Relaxed point defects in CaTi2O5 (P21)

Each is one defect in a periodic cell, named by the atoms that it adds and removes. Nearby atoms may have rearranged, and its site needn't be the most stable one. Unless it was free, the lattice is the bulk crystal's, which may come from another functional.

O in place of one Ti atom (Ca32O161Ti63, charge +2), loosely relaxed in r2SCAN:
256
Lattice="-10.8544 0 -0.0244 -5.4272 10.7613 -0.0122 -0.0335 0 -24.6205" pbc="T T T"
O -13.418 9.694 -24.352
O -10.7 3.911 -24.335
O -5.277 3.909 -24.289
O -7.986 4.298 -24.308
O -2.563 4.325 -24.302
O -10.701 9.276 -24.314
O -5.269 9.293 -24.323
O -7.99 9.707 -24.303
Ca -9.355 2.794 -22.778
Ca -12.032 5.415 -22.761
Ca -6.655 5.448 -22.777
Ca -14.779 8.232 -22.761
Ca -12.059 10.709 -22.77
Ca -1.183 0.025 -22.717
O -9.655 0.461 -22.714
O -4.291 0.484 -22.688
O -6.857 2.305 -22.712
O -1.471 2.361 -22.712
Ca -3.902 2.786 -22.744
O -9.641 5.862 -22.729
O -4.253 5.89 -22.716
O -12.382 7.752 -22.72
O -6.876 7.778 -22.702
Ca -9.321 8.185 -22.736
O -10.684 3.893 -21.102
O -7.946 4.337 -21.1
O -2.559 4.338 -21.112
O -10.707 9.294 -21.081
O -13.434 9.696 -21.083
O -7.976 9.73 -21.072
Ti -6.799 2.718 -20.959
O -5.27 3.887 -21.014
O -5.255 9.294 -20.996
Ti -12.268 2.756 -20.866
Ti -9.504 5.466 -20.863
Ti -4.106 5.484 -20.934
Ti -9.491 0.148 -20.846
Ti -4.087 0.073 -20.829
Ti -12.25 8.112 -20.838
Ti -6.794 8.121 -20.828
O -8.439 1.701 -20.628
O -2.999 1.655 -20.61
O -8.412 7.041 -20.581
O -11.135 1.209 -20.472
O -11.118 6.598 -20.506
O -5.671 6.583 -20.462
O -13.834 6.961 -20.507
O -5.728 1.295 -20.278
Ca -9.833 2.783 -19.029
Ca -4.236 8.245 -18.987
Ca -1.568 0.021 -18.871
Ca -4.172 2.587 -18.872
O -12.272 3.129 -18.918
O -9.47 5.161 -18.926
Ca -12.357 5.486 -18.86
Ca -7.085 5.652 -18.854
Ca -9.722 8.142 -18.931
O -6.808 8.408 -18.867
O -12.258 8.493 -18.915
O -9.408 10.531 -18.904
O -7.369 3.334 -18.788
O -3.955 5.023 -18.844
O -14.763 10.657 -18.838
Ca -6.92 0.047 -18.727
O -5.096 4.519 -18.051
O -7.344 2.879 -17.491
O -2.767 1.485 -17.358
O -8.21 1.888 -17.38
O -13.77 7.002 -17.4
O -8.352 6.96 -17.331
O -10.722 3.927 -17.051
O -10.762 9.389 -17.061
Ti -1.466 2.734 -16.978
Ti -9.671 5.377 -17.002
O -11.07 6.686 -16.99
Ti -12.229 8.209 -16.987
O -5.33 9.285 -17.045
Ti -15.139 10.652 -16.963
Ti -4.126 0.036 -16.945
Ti -6.974 8.093 -16.942
O -10.954 1.332 -16.845
O -5.412 1.395 -16.766
Ti -4.018 5.661 -16.831
O -5.604 6.71 -16.682
O -13.424 9.741 -16.656
O -2.672 4.244 -16.617
O -7.918 4.476 -16.613
O -7.996 9.662 -16.607
O -9.523 5.601 -15.057
O -9.479 0.194 -15.009
O -4.033 0.177 -14.981
O -1.406 2.75 -15.003
O -4.044 5.583 -14.968
O -12.262 8.132 -15.044
O -6.859 8.151 -14.962
O -6.839 2.826 -14.866
Ti -5.494 1.579 -14.845
Ti -8.036 4.157 -14.656
Ti -13.514 9.602 -14.663
Ti -10.809 1.514 -14.626
Ti -2.683 4.149 -14.622
Ti -10.83 6.86 -14.577
Ti -5.477 6.939 -14.586
Ti -8.148 9.642 -14.621
O -6.736 0.135 -14.308
O -9.527 2.903 -14.306
O -4.113 2.878 -14.322
O -12.192 5.484 -14.278
O -14.952 8.273 -14.315
O -9.537 8.273 -14.28
O -1.305 0.118 -14.241
O -6.752 5.519 -14.227
O -10.848 1.523 -12.719
O -5.426 1.503 -12.723
O -8.169 4.234 -12.655
O -2.735 4.179 -12.668
O -10.857 6.873 -12.704
O -5.442 6.923 -12.668
O -13.553 9.597 -12.712
O -8.146 9.597 -12.65
Ti -6.763 0.221 -12.331
Ti -1.361 0.188 -12.283
Ti -4.123 2.798 -12.34
Ti -9.479 2.889 -12.322
Ti -12.274 5.521 -12.316
Ti -6.814 5.568 -12.279
Ti -14.904 8.262 -12.346
Ti -9.488 8.259 -12.322
O -8.141 1.527 -11.966
O -13.578 6.896 -11.975
O -2.714 1.519 -11.948
O -10.881 4.199 -11.917
O -5.443 4.206 -11.91
O -8.151 6.91 -11.945
O -10.868 9.584 -11.924
O -5.419 9.604 -11.906
O -9.537 2.824 -10.365
O -4.124 2.804 -10.361
O -14.96 8.205 -10.376
O -9.548 8.202 -10.354
O -6.759 0.219 -10.344
O -1.331 0.211 -10.313
O -12.204 5.583 -10.343
O -6.77 5.588 -10.312
Ti -8.171 1.538 -9.985
Ti -2.751 1.546 -9.968
Ti -10.882 4.225 -10.006
Ti -5.446 4.218 -10.011
Ti -13.601 6.929 -9.987
Ti -8.182 6.929 -9.969
Ti -10.886 9.609 -10.01
Ti -5.448 9.603 -9.989
O -9.453 0.092 -9.637
O -4.031 0.086 -9.622
O -12.237 2.903 -9.637
O -6.802 2.905 -9.619
O -9.466 5.472 -9.631
O -4.036 5.462 -9.616
O -12.236 8.284 -9.64
O -6.808 8.285 -9.626
O -8.234 1.587 -8.021
O -2.81 1.587 -8.003
O -13.661 6.967 -8.031
O -8.232 6.966 -8.009
O -10.754 4.087 -7.803
O -5.325 4.088 -7.755
O -10.758 9.471 -7.807
O -5.325 9.473 -7.806
Ti -9.371 0.061 -7.666
Ti -3.947 0.053 -7.653
Ti -12.104 2.712 -7.675
Ti -6.675 2.715 -7.666
Ti -9.376 5.435 -7.661
Ti -3.949 5.434 -7.652
Ti -12.102 8.092 -7.673
Ti -6.674 8.097 -7.663
O -10.907 1.386 -7.561
O -10.907 6.767 -7.562
O -5.48 1.388 -7.544
O -5.476 6.772 -7.547
O -8.03 4.248 -7.276
O -2.598 4.253 -7.267
O -13.456 9.632 -7.294
O -8.026 9.631 -7.278
Ca -9.363 2.761 -5.883
Ca -3.926 2.754 -5.879
Ca -14.778 8.148 -5.888
Ca -9.349 8.141 -5.87
Ca -6.614 0.075 -5.765
Ca -12.046 5.465 -5.772
Ca -6.616 5.465 -5.77
Ca -1.191 0.086 -5.746
O -9.475 0.411 -5.738
O -4.054 0.404 -5.724
O -6.962 2.43 -5.728
O -1.516 2.449 -5.717
O -9.48 5.792 -5.737
O -4.039 5.805 -5.724
O -12.371 7.828 -5.74
O -6.939 7.832 -5.728
O -10.596 3.879 -4.177
O -5.171 3.883 -4.191
O -10.596 9.258 -4.177
O -5.167 9.263 -4.167
O -13.286 9.765 -4.05
O -7.857 4.386 -4.043
O -2.433 4.386 -4.026
O -7.86 9.767 -4.039
Ti -9.524 0.046 -3.863
Ti -6.846 2.772 -3.867
Ti -9.525 5.421 -3.861
Ti -4.098 5.422 -3.864
Ti -12.273 8.152 -3.853
Ti -4.1 0.037 -3.848
Ti -1.419 2.775 -3.833
Ti -6.843 8.159 -3.848
O -11.057 1.207 -3.578
O -5.628 1.211 -3.56
O -11.055 6.584 -3.574
O -5.625 6.591 -3.562
O -2.916 1.65 -3.52
O -8.343 1.659 -3.514
O -13.771 7.032 -3.531
O -8.344 7.04 -3.527
Ca -7.01 0.107 -1.964
Ca -9.75 2.704 -1.963
Ca -4.3 2.684 -1.964
Ca -12.439 5.498 -1.973
Ca -7.016 5.52 -1.972
Ca -9.738 8.08 -1.955
Ca -4.311 8.09 -1.955
Ca -1.591 0.13 -1.943
O -12.107 3.168 -1.923
O -6.653 3.193 -1.912
O -9.417 5.05 -1.918
O -4.01 5.027 -1.91
O -12.092 8.547 -1.921
O -6.672 8.562 -1.907
O -14.854 10.433 -1.933
O -9.428 10.426 -1.911
O -11.082 1.21 -0.318
O -5.66 1.206 -0.325
O -8.367 1.647 -0.309
O -2.952 1.64 -0.286
O -11.088 6.579 -0.312
O -5.662 6.586 -0.309
O -13.803 7.009 -0.341
O -8.361 7.019 -0.301
Ti -9.532 0.058 -0.063
Ti -6.806 2.77 -0.097
Ti -9.527 5.431 -0.05
Ti -4.111 5.422 -0.073
Ti -12.251 8.127 -0.062
Ti -6.812 8.157 -0.052
Ti -4.113 0.047 -0.031
Ti -1.394 2.766 -0.032

O in place of one Ti atom (Ca32O161Ti63, charge -2), loosely relaxed in r2SCAN:
256
Lattice="-10.8544 0 -0.0244 -5.4272 10.7613 -0.0122 -0.0335 0 -24.6205" pbc="T T T"
Ti -12.244 2.758 -24.627
Ti -6.817 2.766 -24.631
Ti -4.11 5.463 -24.62
Ti -6.815 8.145 -24.633
O -10.668 3.887 -24.344
O -5.244 3.891 -24.33
O -7.96 4.335 -24.336
O -2.535 4.338 -24.332
O -10.669 9.265 -24.349
O -5.244 9.268 -24.331
O -13.384 9.708 -24.349
O -7.956 9.719 -24.336
O -12.329 7.719 -22.755
Ca -6.595 0.032 -22.729
Ca -1.168 0.033 -22.691
O -9.655 0.479 -22.746
O -4.239 0.478 -22.743
O -6.922 2.359 -22.745
O -1.488 2.358 -22.739
Ca -9.317 2.812 -22.71
Ca -3.878 2.808 -22.718
Ca -12.013 5.393 -22.738
Ca -6.603 5.407 -22.711
O -9.659 5.865 -22.744
O -4.252 5.895 -22.748
O -6.919 7.736 -22.742
Ca -14.732 8.212 -22.734
Ca -9.311 8.196 -22.727
O -2.577 4.348 -21.178
O -13.388 9.716 -21.179
O -10.694 3.886 -21.102
O -5.261 3.889 -21.126
O -7.984 4.34 -21.119
O -10.689 9.251 -21.108
O -5.268 9.267 -21.091
O -7.985 9.72 -21.136
Ti -9.479 0.098 -20.826
Ti -4.081 0.096 -20.823
Ti -12.244 2.766 -20.793
Ti -6.78 2.758 -20.824
Ti -9.505 5.486 -20.827
Ti -4.062 5.487 -20.827
Ti -12.232 8.121 -20.844
Ti -6.802 8.13 -20.823
O -8.452 1.677 -20.6
O -3.038 1.67 -20.614
O -13.901 7.087 -20.632
O -8.474 7.069 -20.607
O -11.147 1.189 -20.502
O -5.741 1.168 -20.523
O -11.176 6.546 -20.494
O -5.753 6.555 -20.499
O -12.384 3.171 -18.98
O -14.726 10.415 -18.967
Ca -9.75 2.777 -18.933
Ca -4.191 2.809 -18.87
O -6.772 3.121 -18.947
O -9.407 5.144 -18.92
O -3.972 5.169 -18.941
Ca -4.321 8.121 -18.869
Ca -9.718 8.153 -18.9
O -12.236 8.47 -18.925
O -6.843 8.476 -18.926
O -9.436 10.512 -18.936
Ca -6.943 0.065 -18.827
Ca -1.597 0.079 -18.828
Ca -12.415 5.457 -18.754
Ca -6.981 5.464 -18.797
O -11.019 1.363 -17.481
O -8.262 1.567 -17.478
O -2.876 1.544 -17.361
O -8.313 6.931 -17.371
O -13.72 6.964 -17.389
Ti -9.713 0.084 -17.102
O -10.834 4.025 -17.095
O -5.393 4.068 -17.088
O -10.839 9.44 -17.07
O -5.408 9.456 -17.06
Ti -4.206 0.016 -16.977
Ti -6.923 2.728 -17.047
Ti -9.657 5.369 -16.994
Ti -4.214 5.403 -16.98
Ti -12.379 8.148 -17.011
Ti -6.959 8.125 -17.001
O -5.564 1.378 -16.856
Ti -1.464 2.664 -16.903
O -5.572 6.784 -16.92
O -11.009 6.747 -16.819
O -8.072 4.262 -16.659
O -2.644 4.297 -16.681
O -13.535 9.65 -16.595
O -8.089 9.649 -16.65
O -9.315 0.46 -15.175
O -6.802 2.78 -15.068
O -1.563 2.786 -15.054
O -4.071 0.221 -15.011
O -9.51 5.521 -15.011
O -4.087 5.65 -15.047
O -6.866 8.132 -15.035
O -12.277 8.166 -14.993
O -10.057 1.685 -14.914
Ti -8.022 4.245 -14.694
Ti -2.657 4.173 -14.71
Ti -13.458 9.577 -14.672
Ti -8.087 9.628 -14.652
Ti -5.407 1.531 -14.634
Ti -10.82 6.863 -14.635
Ti -5.379 6.951 -14.645
O -4.157 2.933 -14.283
O -12.197 5.508 -14.285
O -6.733 5.503 -14.303
O -9.553 8.245 -14.307
O -14.992 8.364 -14.326
O -6.727 0.122 -14.237
O -1.347 0.059 -14.235
O -9.28 2.648 -14.185
O -5.443 1.531 -12.707
O -8.177 4.231 -12.749
O -2.736 4.22 -12.663
O -10.886 6.885 -12.727
O -5.441 6.916 -12.744
O -13.606 9.634 -12.68
O -8.215 9.588 -12.66
Ti -1.32 0.264 -12.429
O -10.875 1.551 -12.378
Ti -6.817 0.209 -12.264
Ti -4.053 2.882 -12.324
Ti -6.864 5.542 -12.311
Ti -12.268 5.57 -12.325
Ti -14.95 8.28 -12.336
Ti -9.495 8.283 -12.348
Ti -9.614 2.788 -12.238
O -13.594 6.928 -11.977
O -8.161 6.907 -11.962
O -8.12 1.547 -11.885
O -2.747 1.519 -11.946
O -10.865 4.247 -11.887
O -5.456 4.22 -11.909
O -10.901 9.584 -11.901
O -5.481 9.596 -11.902
O -4.127 2.832 -10.359
O -14.993 8.213 -10.389
O -9.558 8.197 -10.363
O -6.759 0.214 -10.288
O -9.522 2.863 -10.285
O -12.226 5.609 -10.334
O -6.795 5.587 -10.349
O -1.381 0.202 -10.249
Ti -2.74 1.531 -9.976
Ti -5.451 4.223 -10.012
Ti -10.905 4.262 -9.976
Ti -8.19 6.941 -9.972
Ti -13.636 6.952 -9.982
Ti -10.881 9.601 -9.987
Ti -5.514 9.654 -10.003
Ti -8.183 1.559 -9.938
O -9.466 0.093 -9.615
O -4.046 0.093 -9.61
O -12.245 2.918 -9.633
O -6.798 2.918 -9.591
O -9.473 5.493 -9.613
O -4.056 5.475 -9.605
O -12.259 8.292 -9.629
O -6.815 8.281 -9.616
O -8.253 1.604 -7.979
O -2.839 1.615 -7.998
O -13.704 7.002 -8.023
O -8.268 6.999 -8.006
O -10.735 4.071 -7.785
O -10.729 9.436 -7.794
Ti -12.099 2.705 -7.662
O -5.293 4.057 -7.718
Ti -12.101 8.085 -7.658
O -5.309 9.444 -7.748
Ti -9.373 0.049 -7.642
Ti -3.941 0.064 -7.635
O -5.514 1.344 -7.567
O -10.936 1.357 -7.589
Ti -6.656 2.713 -7.629
Ti -9.366 5.445 -7.636
Ti -3.944 5.437 -7.622
O -10.953 6.726 -7.593
O -5.524 6.722 -7.579
Ti -6.666 8.086 -7.646
O -8.012 4.273 -7.263
O -2.576 4.278 -7.256
O -13.436 9.649 -7.273
O -8.014 9.652 -7.268
Ca -9.329 2.763 -5.854
Ca -3.895 2.772 -5.835
Ca -12.015 5.467 -5.751
Ca -14.751 8.155 -5.849
Ca -9.323 8.158 -5.845
Ca -6.593 0.09 -5.741
Ca -1.162 0.087 -5.733
O -9.503 0.423 -5.733
O -4.072 0.424 -5.725
O -6.935 2.44 -5.718
O -1.504 2.443 -5.719
Ca -6.581 5.466 -5.739
O -9.502 5.816 -5.736
O -4.065 5.818 -5.724
O -12.355 7.821 -5.739
O -6.932 7.82 -5.727
O -10.593 3.884 -4.194
O -5.168 3.886 -4.18
O -10.595 9.264 -4.188
O -5.168 9.262 -4.17
O -7.858 4.396 -4.058
O -13.287 9.772 -4.071
O -7.86 9.774 -4.062
O -2.433 4.393 -4.047
Ti -9.521 0.048 -3.83
Ti -4.094 0.049 -3.822
Ti -12.261 2.786 -3.826
Ti -6.836 2.786 -3.816
Ti -9.521 5.427 -3.831
Ti -4.093 5.428 -3.816
Ti -12.26 8.164 -3.83
Ti -6.836 8.166 -3.819
O -11.067 1.202 -3.57
O -5.639 1.204 -3.556
O -11.067 6.582 -3.566
O -5.64 6.585 -3.56
O -8.359 1.671 -3.531
O -2.932 1.672 -3.527
O -13.784 7.054 -3.548
O -8.358 7.051 -3.535
Ca -7.012 0.121 -1.932
Ca -1.589 0.124 -1.922
Ca -9.737 2.713 -1.932
Ca -4.305 2.716 -1.923
O -12.088 3.178 -1.94
O -6.662 3.184 -1.922
O -9.412 5.044 -1.932
O -3.991 5.049 -1.923
Ca -12.443 5.497 -1.941
Ca -7.012 5.503 -1.935
Ca -9.731 8.094 -1.936
Ca -4.309 8.092 -1.925
O -12.085 8.562 -1.936
O -6.667 8.565 -1.924
O -14.839 10.424 -1.942
O -9.415 10.425 -1.934
O -13.788 7.022 -0.354
O -11.077 1.198 -0.344
O -5.652 1.202 -0.329
O -8.363 1.638 -0.335
O -2.938 1.641 -0.329
O -11.076 6.577 -0.344
O -5.654 6.586 -0.342
O -8.364 7.022 -0.334
Ti -9.504 0.078 -0.019
Ti -4.072 0.075 -0.01
Ti -9.5 5.457 -0.021
Ti -12.21 8.142 -0.027

O in place of one Ti atom (Ca32O161Ti63, charge -4), loosely relaxed in r2SCAN:
256
Lattice="-10.8544 0 -0.0244 -5.4272 10.7613 -0.0122 -0.0335 0 -24.6205" pbc="T T T"
Ti -9.54 0.087 -24.62
Ti -4.11 0.08 -24.618
Ti -12.25 2.761 -24.634
Ti -6.821 2.763 -24.625
Ti -9.533 5.459 -24.632
Ti -4.111 5.468 -24.617
Ti -12.248 8.144 -24.642
Ti -6.817 8.148 -24.628
O -13.378 9.725 -24.36
O -10.663 3.895 -24.346
O -5.239 3.901 -24.339
O -7.953 4.35 -24.34
O -2.53 4.359 -24.344
O -10.666 9.271 -24.35
O -5.239 9.274 -24.341
O -7.955 9.735 -24.336
O -9.674 0.498 -22.781
O -4.266 0.499 -22.756
O -6.892 2.368 -22.754
O -1.49 2.374 -22.761
O -9.67 5.883 -22.757
O -4.273 5.902 -22.761
O -12.328 7.725 -22.767
O -6.911 7.741 -22.754
Ca -6.604 0.04 -22.715
Ca -1.162 0.051 -22.685
Ca -9.311 2.816 -22.697
Ca -3.889 2.823 -22.704
Ca -12.005 5.402 -22.74
Ca -6.597 5.411 -22.707
Ca -14.737 8.219 -22.725
Ca -9.307 8.207 -22.714
O -7.992 4.345 -21.181
O -2.59 4.362 -21.234
O -13.423 9.723 -21.229
O -8.004 9.739 -21.174
O -10.709 3.918 -21.1
O -5.28 3.899 -21.084
O -10.703 9.272 -21.114
O -5.287 9.287 -21.1
Ti -9.473 0.087 -20.794
Ti -4.071 0.101 -20.817
Ti -6.783 2.743 -20.798
Ti -12.237 2.773 -20.802
Ti -9.47 5.483 -20.82
Ti -4.041 5.493 -20.821
Ti -12.229 8.128 -20.83
Ti -6.798 8.124 -20.811
O -8.47 1.699 -20.671
O -3.063 1.695 -20.666
O -13.917 7.101 -20.662
O -11.177 1.212 -20.561
O -8.484 7.095 -20.641
O -5.762 1.174 -20.495
O -11.17 6.58 -20.471
O -5.758 6.575 -20.492
O -12.475 3.182 -19.011
O -9.304 5.115 -18.959
O -3.924 5.153 -18.967
O -12.356 8.545 -18.976
O -6.897 8.539 -18.956
O -14.761 10.506 -18.987
Ca -9.627 2.765 -18.915
Ca -4.125 2.812 -18.856
O -6.909 3.083 -18.929
Ca -9.679 8.165 -18.882
O -9.391 10.55 -18.947
Ca -1.534 0.095 -18.839
Ca -6.915 5.445 -18.759
Ca -4.248 8.184 -18.838
Ca -6.967 0.093 -18.739
Ca -12.377 5.446 -18.742
O -10.997 1.441 -17.626
O -13.703 6.939 -17.385
O -8.264 6.93 -17.394
O -8.239 1.539 -17.332
O -2.85 1.517 -17.343
O -10.852 4.087 -17.181
O -5.424 4.083 -17.169
O -10.969 6.798 -17.206
O -5.548 6.796 -17.164
O -10.865 9.512 -17.16
Ti -12.339 8.14 -17.061
O -5.429 9.496 -17.085
Ti -4.167 0.042 -16.963
Ti -1.399 2.663 -16.953
Ti -6.929 2.782 -16.96
Ti -9.642 5.438 -17.04
Ti -4.207 5.433 -16.996
Ti -6.898 8.131 -17.022
Ti -9.703 0.136 -16.916
O -5.536 1.428 -16.753
O -2.678 4.272 -16.687
O -8.092 4.28 -16.622
O -13.536 9.635 -16.648
O -8.13 9.603 -16.63
O -10.273 1.018 -15.376
O -1.522 2.785 -15.089
O -4.172 5.609 -15.083
O -9.552 5.661 -15.095
O -12.208 8.119 -15.101
O -6.801 8.118 -15.063
O -4.077 0.191 -14.996
O -6.869 2.792 -14.993
O -9.382 0.132 -14.765
Ti -5.438 1.507 -14.661
Ti -2.662 4.118 -14.744
Ti -13.515 9.562 -14.722
Ti -8.173 4.22 -14.639
Ti -8.112 9.593 -14.649
Ti -10.865 6.889 -14.512
Ti -5.432 6.888 -14.51
O -6.704 0.082 -14.253
O -4.157 2.898 -14.288
O -12.234 5.504 -14.285
O -14.905 8.225 -14.287
O -1.434 0.056 -14.218
O -9.531 3.092 -14.235
O -6.798 5.55 -14.212
O -9.549 8.258 -14.243
O -5.459 1.527 -12.702
O -2.746 4.175 -12.674
O -10.908 6.879 -12.675
O -5.433 6.922 -12.658
O -13.521 9.545 -12.661
O -8.111 4.212 -12.593
O -8.169 9.547 -12.607
Ti -1.317 0.278 -12.418
O -10.882 1.531 -12.431
Ti -9.586 2.782 -12.449
Ti -6.826 0.188 -12.295
Ti -4.083 2.84 -12.318
Ti -12.317 5.511 -12.327
Ti -6.873 5.513 -12.27
Ti -14.886 8.267 -12.33
Ti -9.454 8.291 -12.298
O -8.159 1.504 -11.951
O -13.605 6.874 -11.954
O -2.757 1.507 -11.929
O -10.874 4.223 -11.93
O -5.424 4.228 -11.877
O -8.171 6.889 -11.906
O -10.861 9.599 -11.882
O -5.434 9.601 -11.919
O -14.962 8.205 -10.367
O -6.777 0.217 -10.31
O -1.372 0.198 -10.252
O -4.11 2.818 -10.341
O -9.518 2.855 -10.312
O -12.219 5.585 -10.346
O -6.773 5.591 -10.273
O -9.549 8.2 -10.312
Ti -10.861 4.215 -10.076
Ti -5.491 9.643 -10.056
Ti -2.732 1.53 -9.954
Ti -8.214 1.583 -9.971
Ti -5.444 4.224 -9.996
Ti -13.61 6.931 -9.964
Ti -10.89 9.623 -9.998
Ti -8.185 6.934 -9.933
O -9.48 0.078 -9.599
O -4.045 0.091 -9.586
O -12.211 2.923 -9.6
O -6.794 2.909 -9.598
O -9.485 5.462 -9.579
O -4.033 5.461 -9.58
O -12.237 8.29 -9.611
O -6.794 8.292 -9.589
O -8.266 1.616 -8.003
O -2.839 1.624 -7.99
O -13.695 7 -8.009
O -8.265 6.999 -7.986
O -5.283 4.042 -7.698
O -10.713 9.429 -7.729
Ti -9.363 0.049 -7.634
Ti -3.932 0.067 -7.616
O -10.946 1.332 -7.578
O -5.525 1.33 -7.57
Ti -12.079 2.71 -7.637
Ti -6.665 2.7 -7.638
O -10.712 4.045 -7.595
Ti -9.371 5.429 -7.616
Ti -3.938 5.435 -7.61
O -10.951 6.713 -7.583
O -5.524 6.709 -7.572
Ti -12.087 8.085 -7.646
Ti -6.649 8.09 -7.63
O -5.282 9.424 -7.623
O -7.992 4.275 -7.251
O -13.416 9.655 -7.27
O -7.999 9.66 -7.253
O -2.572 4.275 -7.235
Ca -9.322 2.775 -5.859
Ca -14.747 8.164 -5.868
Ca -9.315 8.171 -5.859
Ca -3.9 2.776 -5.843
Ca -11.993 5.454 -5.758
Ca -6.583 0.085 -5.74
Ca -1.133 0.071 -5.737
O -4.071 0.443 -5.716
O -9.466 0.451 -5.727
O -6.935 2.427 -5.717
O -1.531 2.408 -5.702
Ca -6.582 5.463 -5.743
O -9.47 5.85 -5.718
O -4.065 5.832 -5.715
O -12.361 7.807 -5.73
O -6.942 7.804 -5.713
O -10.597 3.896 -4.209
O -5.168 3.893 -4.188
O -10.593 9.269 -4.197
O -5.166 9.275 -4.19
O -7.859 4.395 -4.061
O -2.435 4.393 -4.055
O -13.283 9.772 -4.072
O -7.86 9.776 -4.068
Ti -4.092 0.049 -3.812
Ti -9.517 0.051 -3.826
Ti -6.839 2.786 -3.813
Ti -1.414 2.783 -3.803
Ti -9.519 5.431 -3.827
Ti -4.092 5.431 -3.814
Ti -12.262 8.165 -3.827
Ti -6.839 8.166 -3.812
O -11.062 1.21 -3.571
O -5.638 1.207 -3.551
O -11.063 6.586 -3.56
O -5.637 6.593 -3.553
O -8.352 1.677 -3.513
O -2.933 1.674 -3.497
O -13.781 7.056 -3.53
O -8.351 7.056 -3.504
O -14.838 10.429 -1.953
Ca -7.021 0.124 -1.93
Ca -1.593 0.132 -1.923
Ca -9.745 2.714 -1.93
Ca -4.316 2.722 -1.918
O -12.085 3.198 -1.947
O -6.657 3.199 -1.927
O -9.41 5.042 -1.934
O -3.991 5.049 -1.928
Ca -12.45 5.505 -1.943
Ca -7.017 5.508 -1.935
Ca -9.741 8.098 -1.928
Ca -4.315 8.104 -1.921
O -12.083 8.573 -1.939
O -6.661 8.586 -1.927
O -9.413 10.421 -1.936
O -11.079 1.213 -0.369
O -5.652 1.212 -0.352
O -11.076 6.586 -0.359
O -5.655 6.597 -0.359
O -13.79 7.036 -0.361
O -8.359 1.653 -0.345
O -2.94 1.652 -0.338
O -8.363 7.034 -0.342
